Relaxed surfaces of PbTiO3 (Pm-3m)

Miller indices refer to the conventional cell with roughly a = 4.0 Å. A slab's termination, or an adsorbate's site, needn't be the most stable one. Unless it was free, the lattice is the bulk crystal's, which may come from another functional.

A (100) slab (24 O, 8 Pb and 8 Ti atoms), relaxed in r2SCAN with the first 8 atoms held:
40
Lattice="7.8703 0 0 0 7.8703 0 0 0 22.5703" pbc="T T F"
Pb 0 0 10.043
Pb 3.935 0 10.043
O 1.968 1.968 10.043
O 5.903 1.968 10.043
Pb 0 3.935 10.043
Pb 3.935 3.935 10.043
O 1.968 5.903 10.043
O 5.903 5.903 10.043
O 2.067 6.054 6.081
O 5.843 6.06 6.086
Pb 0.009 7.565 6.263
Pb 3.934 7.598 6.252
O 1.85 0.167 7.826
O 6.094 0.161 7.845
Ti 1.999 5.737 7.804
Ti 5.913 5.743 7.808
O 3.972 1.84 8.021
O 0.022 5.971 7.987
O 0.029 2.146 8.051
O 2.146 3.931 8.056
O 5.79 3.934 8.07
O 3.953 6.222 8.097
Ti 1.91 2.011 8.253
Ti 5.868 2 8.255
Ti 2.036 5.944 11.836
Ti 5.949 5.931 11.832
O 5.996 0 12.02
O 7.836 2.29 11.988
O 3.887 6.094 12.045
O 1.76 7.867 12.025
O 3.896 2.025 12.102
O 7.815 5.776 12.075
O 5.666 4.094 12.215
Ti 1.932 1.798 12.278
Ti 5.891 1.809 12.273
O 2.061 4.1 12.265
Pb 0.017 3.649 13.847
Pb 3.931 3.625 13.823
O 1.849 2.111 14.005
O 5.951 2.136 13.997

A (100) slab (24 O, 8 Pb and 8 Ti atoms), relaxed in r2SCAN with the first 16 atoms held:
40
Lattice="7.8703 0 0 0 7.8703 0 0 0 22.5703" pbc="T T F"
O 2.067 6.054 6.073
O 5.843 6.06 6.078
Pb 3.934 7.598 6.245
Pb 0.009 7.565 6.255
O 1.85 0.167 7.818
O 6.094 0.161 7.837
Ti 1.999 5.737 7.797
Ti 5.913 5.743 7.8
O 3.972 1.84 8.013
O 0.029 2.146 8.043
O 2.146 3.931 8.048
O 0.022 5.971 7.979
O 5.79 3.934 8.062
O 3.953 6.222 8.09
Ti 1.91 2.011 8.245
Ti 5.868 2 8.247
Pb 0.021 7.687 9.873
O 1.921 6.055 9.969
O 5.927 6.077 9.975
Pb 3.959 7.726 9.989
O 1.945 2.027 10.06
O 5.89 2.015 10.062
Pb 0.014 3.752 10.106
Pb 3.958 3.776 10.147
Ti 2.026 5.951 11.776
Ti 5.985 5.952 11.785
O 3.884 6 11.918
O 7.833 2.21 12.037
O 7.825 5.897 12.006
O 3.898 2.126 12.067
O 1.867 7.85 12.133
O 1.949 4.119 12.182
O 5.763 4.122 12.152
O 5.878 7.85 12.151
Ti 1.937 1.764 12.274
Ti 5.888 1.769 12.278
Pb 3.951 3.635 13.819
Pb 0.035 3.655 13.827
O 1.908 2.173 14.001
O 5.891 2.193 13.999

A (100) slab with H added as an adsorbate (1 H, 24 O, 8 Pb and 8 Ti atoms, net moment 1 μB), relaxed in r2SCAN with the first 16 atoms held:
41
Lattice="7.8703 0 0 0 7.8703 0 0 0 22.5703" pbc="T T F"
O 2.067 6.054 6.073
O 5.843 6.06 6.078
Pb 3.934 7.598 6.245
Pb 0.009 7.565 6.255
O 1.85 0.167 7.818
O 6.094 0.161 7.837
Ti 1.999 5.737 7.797
Ti 5.913 5.743 7.8
O 3.972 1.84 8.013
O 0.029 2.146 8.043
O 2.146 3.931 8.048
O 0.022 5.971 7.979
O 5.79 3.934 8.062
O 3.953 6.222 8.09
Ti 1.91 2.011 8.245
Ti 5.868 2 8.247
Pb 7.858 7.747 9.743
Pb 3.914 0 9.847
Pb 3.921 3.789 9.993
O 1.927 6.073 10.009
O 5.982 6.082 10.018
O 1.999 2.057 10.119
O 5.923 2.06 10.127
Pb 7.846 3.72 10.15
Ti 2.067 5.984 11.798
Ti 5.819 5.991 11.805
O 3.948 2.377 12.04
O 3.945 5.784 12.001
O 0.012 2.035 12.146
O 2.128 0.014 12.164
O 5.755 0.015 12.187
Ti 1.996 1.803 12.24
Ti 5.892 1.801 12.243
O 1.67 4.231 12.176
O 6.213 4.234 12.181
O 0.01 6.341 12.346
H 0.012 7.256 12.662
Pb 0.013 3.654 13.872
O 2.071 2.24 13.989
O 5.83 2.244 13.993
Pb 3.949 3.586 13.972

A (100) slab with H added as an adsorbate (1 H, 24 O, 8 Pb and 8 Ti atoms, net moment 1 μB), relaxed in r2SCAN with the first 16 atoms held:
41
Lattice="7.8703 0 0 0 7.8703 0 0 0 22.5703" pbc="T T F"
O 2.067 6.054 6.073
O 5.843 6.06 6.078
Pb 3.934 7.598 6.245
Pb 0.009 7.565 6.255
O 1.85 0.167 7.818
O 6.094 0.161 7.837
Ti 1.999 5.737 7.797
Ti 5.913 5.743 7.8
O 3.972 1.84 8.013
O 0.029 2.146 8.043
O 2.146 3.931 8.048
O 0.022 5.971 7.979
O 5.79 3.934 8.062
O 3.953 6.222 8.09
Ti 1.91 2.011 8.245
Ti 5.868 2 8.247
Pb 0.001 7.708 9.851
Pb 3.923 7.802 9.88
O 1.966 6.073 9.999
O 5.885 6.162 9.983
O 5.88 1.938 10.067
O 1.974 1.987 10.063
Pb 3.921 3.841 10.135
Pb 0.053 3.722 10.246
Ti 5.972 5.924 11.771
Ti 1.979 5.988 11.807
O 6.092 4.077 11.976
O 3.904 5.679 12.035
O 7.809 6.236 11.956
O 0.049 2.002 12.095
O 3.825 2.326 12.072
O 1.675 4.18 12.217
Ti 1.957 1.745 12.332
Ti 5.87 1.982 12.273
O 2.207 7.826 12.277
O 5.472 7.802 12.398
H 4.557 7.729 12.715
Pb 0.061 3.591 13.94
Pb 3.86 3.71 13.889
O 5.832 2.366 14.034
O 1.965 2.214 14.075

A (100) slab with H added as an adsorbate (1 H, 24 O, 8 Pb and 8 Ti atoms, net moment 1 μB), relaxed in r2SCAN with the first 16 atoms held:
41
Lattice="7.8703 0 0 0 7.8703 0 0 0 22.5703" pbc="T T F"
O 2.067 6.054 6.073
O 5.843 6.06 6.078
Pb 3.934 7.598 6.245
Pb 0.009 7.565 6.255
O 1.85 0.167 7.818
O 6.094 0.161 7.837
Ti 1.999 5.737 7.797
Ti 5.913 5.743 7.8
O 3.972 1.84 8.013
O 0.029 2.146 8.043
O 2.146 3.931 8.048
O 0.022 5.971 7.979
O 5.79 3.934 8.062
O 3.953 6.222 8.09
Ti 1.91 2.011 8.245
Ti 5.868 2 8.247
Pb 7.842 7.706 9.899
Pb 3.91 7.81 9.882
O 5.902 6.06 9.999
O 2.01 6.152 9.978
O 2.005 1.937 10.053
O 5.9 1.994 10.068
Pb 3.903 3.828 10.135
Pb 7.78 3.748 10.221
Ti 1.923 5.901 11.763
Ti 5.882 5.98 11.806
O 1.797 4.036 11.92
O 0.074 6.176 11.942
O 7.853 1.926 12.078
O 3.998 2.325 12.092
O 3.965 5.674 12.09
O 6.202 4.134 12.229
O 5.718 7.832 12.218
Ti 5.935 1.758 12.305
Ti 1.954 2.014 12.286
O 2.346 7.828 12.361
H 3.243 7.776 12.724
Pb 4.055 3.718 13.869
O 1.99 2.377 14.026
Pb 7.773 3.609 13.972
O 5.936 2.204 14.069

A (100) slab with H added as an adsorbate (1 H, 24 O, 8 Pb and 8 Ti atoms, net moment 1 μB), relaxed in r2SCAN with the first 16 atoms held:
41
Lattice="7.8703 0 0 0 7.8703 0 0 0 22.5703" pbc="T T F"
O 2.067 6.054 6.073
O 5.843 6.06 6.078
Pb 3.934 7.598 6.245
Pb 0.009 7.565 6.255
O 1.85 0.167 7.818
O 6.094 0.161 7.837
Ti 1.999 5.737 7.797
Ti 5.913 5.743 7.8
O 3.972 1.84 8.013
O 0.029 2.146 8.043
O 2.146 3.931 8.048
O 0.022 5.971 7.979
O 5.79 3.934 8.062
O 3.953 6.222 8.09
Ti 1.91 2.011 8.245
Ti 5.868 2 8.247
Pb 0.022 7.675 9.849
O 1.927 6.049 9.981
O 5.925 6.079 9.974
Pb 3.964 7.718 9.98
O 1.954 2.043 10.11
O 5.892 2.053 10.088
Pb 7.827 3.717 10.077
Pb 3.962 3.777 10.07
Ti 2.017 5.947 11.791
Ti 5.992 6.003 11.795
O 3.884 5.942 11.91
O 7.839 5.997 11.985
Ti 1.941 1.791 12.091
O 3.932 2.246 12.087
O 7.8 2.219 12.093
O 1.938 0.003 12.167
O 5.808 7.859 12.188
Ti 5.869 1.786 12.311
O 1.894 4.137 12.307
O 5.86 4.199 12.285
Pb 3.999 3.739 13.806
Pb 7.807 3.732 13.809
O 5.861 2.21 14.044
O 1.929 2.202 14.123
H 1.905 1.399 14.652

A (210) slab (30 O, 10 Pb and 10 Ti atoms), relaxed in r2SCAN with the first 14 atoms held:
50
Lattice="7.8703 0 0 0 8.7992 0 0 0 23.4992" pbc="T T F"
Pb 0 1.76 10.87
Pb 3.935 1.76 10.87
O 1.968 6.159 10.87
O 5.903 6.159 10.87
O 1.968 0 11.75
O 5.903 0 11.75
O 0 4.4 11.75
Ti 1.968 4.4 11.75
O 3.935 4.4 11.75
Ti 5.903 4.4 11.75
O 1.968 2.64 12.63
O 5.903 2.64 12.63
Pb 0 7.039 12.63
Pb 3.935 7.039 12.63
Pb 3.536 6.506 7.062
O 6.248 3.613 7.186
O 2.183 4.756 7.508
Pb 0.105 8.753 7.542
O 0.797 1.989 8.07
O 3.774 2.317 8.221
O 2.153 7.763 8.226
Ti 2.148 3.163 8.306
O 5.607 6.788 8.283
Ti 5.589 2.51 8.359
Pb 7.221 5.164 8.613
O 6.083 0.767 8.822
O 0.06 8.009 9.811
O 5.962 3.435 9.932
Ti 5.713 7.775 9.866
O 1.975 3.392 10.11
Ti 1.951 7.759 10.102
O 3.938 8.085 10.117
O 0.003 0.714 13.382
Ti 5.886 1.04 13.397
O 5.91 5.407 13.389
Ti 1.777 1.025 13.633
O 2.027 5.364 13.568
O 3.996 0.79 13.688
O 2.147 8.032 14.677
Pb 3.286 3.635 14.887
Ti 1.654 6.289 15.14
O 1.672 2.011 15.216
Ti 6.083 5.636 15.194
O 6.089 1.036 15.273
O 7.71 6.482 15.279
O 4.732 6.811 15.429
Pb 4.04 0.046 15.958
O 6.118 4.044 15.992
O 2.313 5.186 16.313
Pb 7.471 2.293 16.437

A (210) slab with CO added as an adsorbate (1 C, 31 O, 10 Pb and 10 Ti atoms), relaxed in r2SCAN with the first 28 atoms held:
52
Lattice="7.8703 0 0 0 8.7992 0 0 0 23.4992" pbc="T T F"
Pb 3.536 6.506 5.812
O 6.248 3.613 5.936
O 2.183 4.756 6.258
Pb 0.105 8.753 6.292
O 0.797 1.989 6.82
O 3.774 2.317 6.971
O 5.607 6.788 7.033
O 2.153 7.763 6.976
Ti 5.589 2.51 7.109
Ti 2.148 3.163 7.056
Pb 7.221 5.164 7.363
O 6.083 0.767 7.572
Ti 5.713 7.775 8.616
O 0.06 8.009 8.561
O 5.962 3.435 8.682
O 1.975 3.392 8.86
Ti 1.951 7.759 8.852
O 3.938 8.085 8.867
Pb 0 1.76 9.62
Pb 3.935 1.76 9.62
O 1.968 6.159 9.62
O 5.903 6.159 9.62
O 1.968 0 10.5
O 5.903 0 10.5
O 0 4.4 10.5
Ti 1.968 4.4 10.5
O 3.935 4.4 10.5
Ti 5.903 4.4 10.5
Pb 7.681 7.028 11.12
O 5.883 2.666 11.339
O 2.095 2.638 11.4
Pb 3.854 7.102 11.411
O 0.002 0.794 12.077
O 5.899 5.417 12.12
Ti 5.908 1.077 12.156
O 2 5.397 12.289
O 4.041 0.769 12.424
Ti 1.772 0.988 12.374
O 2.181 8.035 13.327
Pb 3.241 3.634 13.554
Ti 6.072 5.653 13.924
Ti 1.583 6.32 13.871
O 6.115 1.077 14.016
O 1.682 1.969 13.96
O 7.657 6.569 13.975
O 4.682 6.777 14.216
Pb 4.043 0.056 14.678
O 6.205 4.075 14.732
O 2.143 5.068 14.979
Pb 7.519 2.321 15.197
C 1.544 7.174 16.297
O 1.422 7.025 17.408

A (210) slab with CO added as an adsorbate (1 C, 31 O, 10 Pb and 10 Ti atoms), relaxed in r2SCAN with the first 28 atoms held:
52
Lattice="7.8703 0 0 0 8.7992 0 0 0 23.4992" pbc="T T F"
Pb 3.536 6.506 5.812
O 6.248 3.613 5.936
O 2.183 4.756 6.258
Pb 0.105 8.753 6.292
O 0.797 1.989 6.82
O 3.774 2.317 6.971
O 5.607 6.788 7.033
O 2.153 7.763 6.976
Ti 5.589 2.51 7.109
Ti 2.148 3.163 7.056
Pb 7.221 5.164 7.363
O 6.083 0.767 7.572
Ti 5.713 7.775 8.616
O 0.06 8.009 8.561
O 5.962 3.435 8.682
O 1.975 3.392 8.86
Ti 1.951 7.759 8.852
O 3.938 8.085 8.867
Pb 0 1.76 9.62
Pb 3.935 1.76 9.62
O 1.968 6.159 9.62
O 5.903 6.159 9.62
O 1.968 0 10.5
O 5.903 0 10.5
O 0 4.4 10.5
Ti 1.968 4.4 10.5
O 3.935 4.4 10.5
Ti 5.903 4.4 10.5
Pb 7.755 7.08 11.197
O 5.818 2.616 11.283
Pb 4.07 7.149 11.32
O 1.998 2.625 11.369
O 7.852 0.853 12.165
Ti 1.916 0.981 12.235
O 5.896 5.346 12.23
O 2.012 5.461 12.158
Ti 6.037 0.976 12.313
O 3.85 0.875 12.38
Pb 4.174 3.556 13.266
O 5.731 7.924 13.289
O 1.96 8.049 13.282
Ti 1.94 6.221 13.762
Ti 6.16 6.073 13.901
O 5.794 1.841 13.952
O 1.815 2.054 14.044
O 0.038 6.281 14.17
O 3.691 6.331 14.317
C 1.224 3.116 14.478
O 1.894 4.182 14.604
Pb 3.957 8.68 14.562
O 5.776 4.618 14.913
Pb 6.942 2.846 15.594

A (100) slab (12 O, 4 Pb and 4 Ti atoms), relaxed in r2SCAN with the first 4 atoms held:
20
Lattice="3.9351 0 0 0 7.8703 0 0 0 22.5703" pbc="T T F"
Pb 0 0 11.285
O 1.968 1.968 11.285
Pb 0 3.935 11.285
O 1.968 5.903 11.285
O 1.968 6.057 7.321
Pb 0 7.602 7.518
Ti 1.968 5.75 9.044
O 1.968 0.161 9.071
O 0 1.993 9.282
O 1.968 3.939 9.309
O 0 6.111 9.296
Ti 1.968 2.007 9.5
Ti 1.968 5.942 13.07
O 1.968 0.003 13.261
O 0 2.175 13.274
O 0 5.928 13.288
Ti 1.968 1.815 13.526
O 1.968 4.096 13.499
Pb 0 3.667 15.052
O 1.968 2.122 15.249

A (100) slab with H added as an adsorbate (1 H, 24 O, 8 Pb and 8 Ti atoms, net moment 1 μB), relaxed in r2SCAN with the first 24 atoms held:
41
Lattice="7.8703 0 0 0 7.8703 0 0 0 22.5703" pbc="T T F"
O 1.968 6.057 6.071
O 5.903 6.057 6.071
Pb 0 7.602 6.268
Pb 3.935 7.602 6.268
O 1.968 0.161 7.821
O 5.903 0.161 7.821
Ti 1.968 5.75 7.794
Ti 5.903 5.75 7.794
O 0 1.993 8.032
O 3.935 1.993 8.032
O 0 6.111 8.046
O 3.935 6.111 8.046
O 1.968 3.939 8.059
O 5.903 3.939 8.059
Ti 1.968 2.007 8.25
Ti 5.903 2.007 8.25
Pb 0 0 10.035
Pb 3.935 0 10.035
O 1.968 1.968 10.035
O 5.903 1.968 10.035
Pb 0 3.935 10.035
Pb 3.935 3.935 10.035
O 1.968 5.903 10.035
O 5.903 5.903 10.035
Ti 1.954 6.015 11.841
Ti 5.93 5.971 11.82
O 5.816 0.003 12.017
O 7.861 2.164 12.033
O 7.858 5.995 12.028
O 2.038 7.863 12.006
Ti 1.956 1.923 12.143
O 3.939 2.273 12.069
O 3.936 5.813 12.097
Ti 5.897 1.833 12.318
O 5.964 4.119 12.311
O 1.899 4.126 12.44
Pb 3.939 3.893 13.719
Pb 7.829 3.706 13.857
O 5.962 2.079 14.025
O 1.906 2.119 14.156
H 1.888 1.298 14.657

A (100) slab with H added as an adsorbate (1 H, 24 O, 8 Pb and 8 Ti atoms, net moment 1 μB), relaxed in r2SCAN with the first 24 atoms held:
41
Lattice="7.8703 0 0 0 7.8703 0 0 0 22.5703" pbc="T T F"
O 1.968 6.057 6.071
O 5.903 6.057 6.071
Pb 0 7.602 6.268
Pb 3.935 7.602 6.268
O 1.968 0.161 7.821
O 5.903 0.161 7.821
Ti 1.968 5.75 7.794
Ti 5.903 5.75 7.794
O 0 1.993 8.032
O 3.935 1.993 8.032
O 0 6.111 8.046
O 3.935 6.111 8.046
O 1.968 3.939 8.059
O 5.903 3.939 8.059
Ti 1.968 2.007 8.25
Ti 5.903 2.007 8.25
Pb 0 0 10.035
Pb 3.935 0 10.035
O 1.968 1.968 10.035
O 5.903 1.968 10.035
Pb 0 3.935 10.035
Pb 3.935 3.935 10.035
O 1.968 5.903 10.035
O 5.903 5.903 10.035
Ti 1.917 5.858 11.821
Ti 5.935 5.951 11.826
O 3.972 2.328 12.036
O 0.019 6.196 12.009
O 5.633 7.849 12.037
O 7.851 1.846 12.052
O 1.699 4.021 12.093
O 3.937 5.632 12.148
Ti 5.932 1.803 12.26
Ti 1.934 2.028 12.291
O 6.181 4.09 12.265
O 2.376 7.836 12.275
H 3.244 7.78 12.707
Pb 4.052 3.715 13.827
O 5.924 2.133 14.029
O 1.969 2.263 14.037
Pb 7.78 3.569 13.978

A (100) slab (24 O, 8 Pb and 8 Ti atoms), relaxed in r2SCAN with the first 24 atoms held:
40
Lattice="7.8703 0 0 0 7.8703 0 0 0 22.5703" pbc="T T F"
O 1.968 6.057 6.071
O 5.903 6.057 6.071
Pb 0 7.602 6.268
Pb 3.935 7.602 6.268
O 1.968 0.161 7.821
O 5.903 0.161 7.821
Ti 1.968 5.75 7.794
Ti 5.903 5.75 7.794
O 0 1.993 8.032
O 3.935 1.993 8.032
O 0 6.111 8.046
O 3.935 6.111 8.046
O 1.968 3.939 8.059
O 5.903 3.939 8.059
Ti 1.968 2.007 8.25
Ti 5.903 2.007 8.25
Pb 0 0 10.035
Pb 3.935 0 10.035
O 1.968 1.968 10.035
O 5.903 1.968 10.035
Pb 0 3.935 10.035
Pb 3.935 3.935 10.035
O 1.968 5.903 10.035
O 5.903 5.903 10.035
Ti 2.006 5.931 11.821
Ti 5.97 5.946 11.824
O 3.906 2.293 11.991
O 7.826 6.104 12.023
O 2.066 7.869 12.012
O 5.697 7.866 12.019
O 7.835 2.022 12.077
O 3.882 5.759 12.073
O 1.728 4.095 12.21
Ti 1.956 1.808 12.266
Ti 5.873 1.796 12.27
O 6.01 4.103 12.258
Pb 7.867 3.612 13.829
Pb 3.956 3.671 13.819
O 2.002 2.135 13.988
O 5.807 2.118 13.996

A (100) slab (24 O, 8 Pb and 8 Ti atoms), relaxed in HSE06+D4 with the first 24 atoms held:
40
Lattice="7.8703 0 0 0 7.8703 0 0 0 22.5703" pbc="T T F"
O 1.968 6.057 6.071
O 5.903 6.057 6.071
Pb 0 7.602 6.268
Pb 3.935 7.602 6.268
O 1.968 0.161 7.821
O 5.903 0.161 7.821
Ti 1.968 5.75 7.794
Ti 5.903 5.75 7.794
O 0 1.993 8.032
O 3.935 1.993 8.032
O 0 6.111 8.046
O 3.935 6.111 8.046
O 1.968 3.939 8.059
O 5.903 3.939 8.059
Ti 1.968 2.007 8.25
Ti 5.903 2.007 8.25
Pb 0 0 10.035
Pb 3.935 0 10.035
O 1.968 1.968 10.035
O 5.903 1.968 10.035
Pb 0 3.935 10.035
Pb 3.935 3.935 10.035
O 1.968 5.903 10.035
O 5.903 5.903 10.035
Ti 1.968 5.938 11.798
Ti 5.903 5.938 11.798
O 0 2.161 11.995
O 3.935 2.161 11.995
O 0 5.931 12.01
O 3.935 5.931 12.01
O 1.968 7.869 11.99
O 5.903 7.869 11.99
Ti 1.968 1.797 12.236
Ti 5.903 1.797 12.236
O 1.968 4.104 12.206
O 5.903 4.104 12.206
Pb 0 3.649 13.752
Pb 3.935 3.649 13.752
O 1.968 2.122 13.942
O 5.903 2.122 13.942

A (100) slab with H added as an adsorbate (1 H, 24 O, 8 Pb and 8 Ti atoms, net moment 1 μB), relaxed in HSE06+D4 with the first 24 atoms held:
41
Lattice="7.8703 0 0 0 7.8703 0 0 0 22.5703" pbc="T T F"
O 1.968 6.057 6.071
O 5.903 6.057 6.071
Pb 0 7.602 6.268
Pb 3.935 7.602 6.268
O 1.968 0.161 7.821
O 5.903 0.161 7.821
Ti 1.968 5.75 7.794
Ti 5.903 5.75 7.794
O 0 1.993 8.032
O 3.935 1.993 8.032
O 0 6.111 8.046
O 3.935 6.111 8.046
O 1.968 3.939 8.059
O 5.903 3.939 8.059
Ti 1.968 2.007 8.25
Ti 5.903 2.007 8.25
Pb 0 0 10.035
Pb 3.935 0 10.035
O 1.968 1.968 10.035
O 5.903 1.968 10.035
Pb 0 3.935 10.035
Pb 3.935 3.935 10.035
O 1.968 5.903 10.035
O 5.903 5.903 10.035
Ti 1.965 6.022 11.813
Ti 5.928 5.974 11.798
O 5.86 0.001 11.999
O 3.945 2.243 12.048
O 7.849 2.207 12.021
O 3.935 5.868 12.045
O 7.85 5.942 12.004
O 1.986 7.838 11.99
Ti 1.959 1.933 12.144
Ti 5.894 1.826 12.298
O 5.915 4.132 12.275
O 1.934 4.147 12.414
Pb 3.944 3.878 13.691
Pb 7.83 3.739 13.785
O 5.942 2.087 13.985
O 1.913 2.154 14.147
H 1.897 1.358 14.678

A (100) slab with H2O added as an adsorbate (2 H, 25 O, 8 Pb and 8 Ti atoms), relaxed in r2SCAN with the first 16 atoms held:
43
Lattice="7.8703 0 0 0 7.8703 0 0 0 22.5703" pbc="T T F"
O 2.067 6.054 6.073
O 5.843 6.06 6.078
Pb 3.934 7.598 6.245
Pb 0.009 7.565 6.255
O 1.85 0.167 7.818
O 6.094 0.161 7.837
Ti 1.999 5.737 7.797
Ti 5.913 5.743 7.8
O 3.972 1.84 8.013
O 0.029 2.146 8.043
O 2.146 3.931 8.048
O 0.022 5.971 7.979
O 5.79 3.934 8.062
O 3.953 6.222 8.09
Ti 1.91 2.011 8.245
Ti 5.868 2 8.247
O 1.955 2.082 10.045
Pb 3.947 3.847 9.979
O 1.955 5.982 10.028
O 5.884 6.005 10.014
Pb 0.087 7.641 9.963
Pb 3.929 7.754 9.995
O 5.875 2.033 10.06
Pb 0.017 3.738 10.17
Ti 5.974 5.949 11.818
O 2.064 0.043 11.895
Ti 2.056 5.896 11.885
O 3.915 2.289 12.015
O 7.805 6.144 12.019
O 7.813 2.045 12.054
O 3.878 5.785 12.077
O 5.672 7.845 12.128
Ti 1.981 1.812 12.21
O 1.726 4.072 12.164
Ti 5.858 1.751 12.255
O 5.984 4.146 12.309
Pb 4.002 3.649 13.835
H 0.721 6.678 13.765
Pb 0.004 3.508 13.889
O 1.97 2.034 13.969
O 5.831 2.112 14
O 1.611 6.434 14.084
H 2.041 7.294 14.215

A (100) slab with H2O added as an adsorbate (2 H, 25 O, 8 Pb and 8 Ti atoms), relaxed in r2SCAN with the first 16 atoms held:
43
Lattice="7.8703 0 0 0 7.8703 0 0 0 22.5703" pbc="T T F"
O 2.067 6.054 6.073
O 5.843 6.06 6.078
Pb 3.934 7.598 6.245
Pb 0.009 7.565 6.255
O 1.85 0.167 7.818
O 6.094 0.161 7.837
Ti 1.999 5.737 7.797
Ti 5.913 5.743 7.8
O 3.972 1.84 8.013
O 0.029 2.146 8.043
O 2.146 3.931 8.048
O 0.022 5.971 7.979
O 5.79 3.934 8.062
O 3.953 6.222 8.09
Ti 1.91 2.011 8.245
Ti 5.868 2 8.247
Pb 0.072 7.663 9.849
Pb 3.908 3.805 10.038
O 5.989 6.045 9.999
Pb 3.818 7.755 9.959
O 1.999 1.986 10.054
O 5.883 2.039 10.056
O 1.934 6.137 10.064
Pb 7.841 3.763 10.17
Ti 5.832 5.973 11.78
O 3.967 5.713 11.935
O 3.935 2.384 12.048
O 1.637 4.117 11.974
Ti 2.087 5.909 12.033
O 2.147 0.044 12.144
O 0 1.977 12.079
O 6.231 4.199 12.13
Ti 1.968 1.817 12.233
O 7.828 6.348 12.247
O 5.697 7.858 12.187
Ti 5.889 1.785 12.276
H 7.855 7.211 12.683
Pb 0.055 3.718 13.866
O 5.876 2.188 13.985
O 2.02 2.283 13.983
Pb 3.916 3.612 14.009
O 2.08 5.738 13.994
H 2.26 6.559 14.464

A (100) slab with NH3 added as an adsorbate (3 H, 1 N, 24 O, 8 Pb and 8 Ti atoms), relaxed in r2SCAN with the first 16 atoms held:
44
Lattice="7.8703 0 0 0 7.8703 0 0 0 22.5703" pbc="T T F"
O 2.067 6.054 6.073
O 5.843 6.06 6.078
Pb 3.934 7.598 6.245
Pb 0.009 7.565 6.255
O 1.85 0.167 7.818
O 6.094 0.161 7.837
Ti 1.999 5.737 7.797
Ti 5.913 5.743 7.8
O 3.972 1.84 8.013
O 0.029 2.146 8.043
O 2.146 3.931 8.048
O 0.022 5.971 7.979
O 5.79 3.934 8.062
O 3.953 6.222 8.09
Ti 1.91 2.011 8.245
Ti 5.868 2 8.247
Pb 3.977 3.844 10.013
O 5.842 5.968 9.997
O 1.98 6.086 10.049
Pb 0.121 7.601 9.965
Pb 3.901 7.692 9.98
O 1.971 2.043 10.061
O 5.87 2.084 10.058
Pb 0.01 3.776 10.138
Ti 5.973 5.966 11.799
O 7.81 6.015 11.927
O 2.023 0.09 11.998
O 7.856 2.061 12.024
O 3.903 2.277 12.047
Ti 2.075 5.896 12.029
Ti 1.982 1.832 12.08
O 1.769 4.012 12.114
O 3.892 5.818 12.094
O 5.768 7.831 12.109
Ti 5.951 1.753 12.272
O 5.954 4.149 12.35
Pb 4.189 3.646 13.849
Pb 0.166 3.906 13.828
O 5.813 2.047 13.999
O 1.973 2.135 14.057
N 1.621 6.049 14.057
H 0.946 6.784 14.239
H 1.859 1.324 14.562
H 2.373 6.159 14.731

A (100) slab with NH3 added as an adsorbate (3 H, 1 N, 24 O, 8 Pb and 8 Ti atoms), relaxed in r2SCAN with the first 16 atoms held:
44
Lattice="7.8703 0 0 0 7.8703 0 0 0 22.5703" pbc="T T F"
O 2.067 6.054 6.073
O 5.843 6.06 6.078
Pb 3.934 7.598 6.245
Pb 0.009 7.565 6.255
O 1.85 0.167 7.818
O 6.094 0.161 7.837
Ti 1.999 5.737 7.797
Ti 5.913 5.743 7.8
O 3.972 1.84 8.013
O 0.029 2.146 8.043
O 2.146 3.931 8.048
O 0.022 5.971 7.979
O 5.79 3.934 8.062
O 3.953 6.222 8.09
Ti 1.91 2.011 8.245
Ti 5.868 2 8.247
Pb 7.828 7.669 9.916
O 5.895 2.084 10.044
Pb 0.001 3.822 9.97
O 1.878 5.96 10.005
O 5.955 6.005 10.037
Pb 4.055 7.694 10.045
O 1.941 2.064 10.061
Pb 3.98 3.788 10.128
Ti 2.039 5.948 11.801
O 5.988 0.051 11.886
Ti 6.002 5.897 11.936
O 3.876 6.086 11.924
O 3.88 2.067 12.04
O 7.863 2.289 12.029
O 7.823 5.794 12.133
O 1.776 7.835 12.112
Ti 1.938 1.738 12.232
Ti 5.925 1.821 12.222
O 5.69 4.068 12.173
O 2.037 4.162 12.378
Pb 0.141 3.685 13.796
Pb 3.927 3.485 13.88
O 5.869 2.012 13.973
O 1.934 2.089 13.99
N 5.703 6.539 14.144
H 4.735 6.847 14.149
H 6.253 7.393 14.224
H 5.861 5.981 14.975
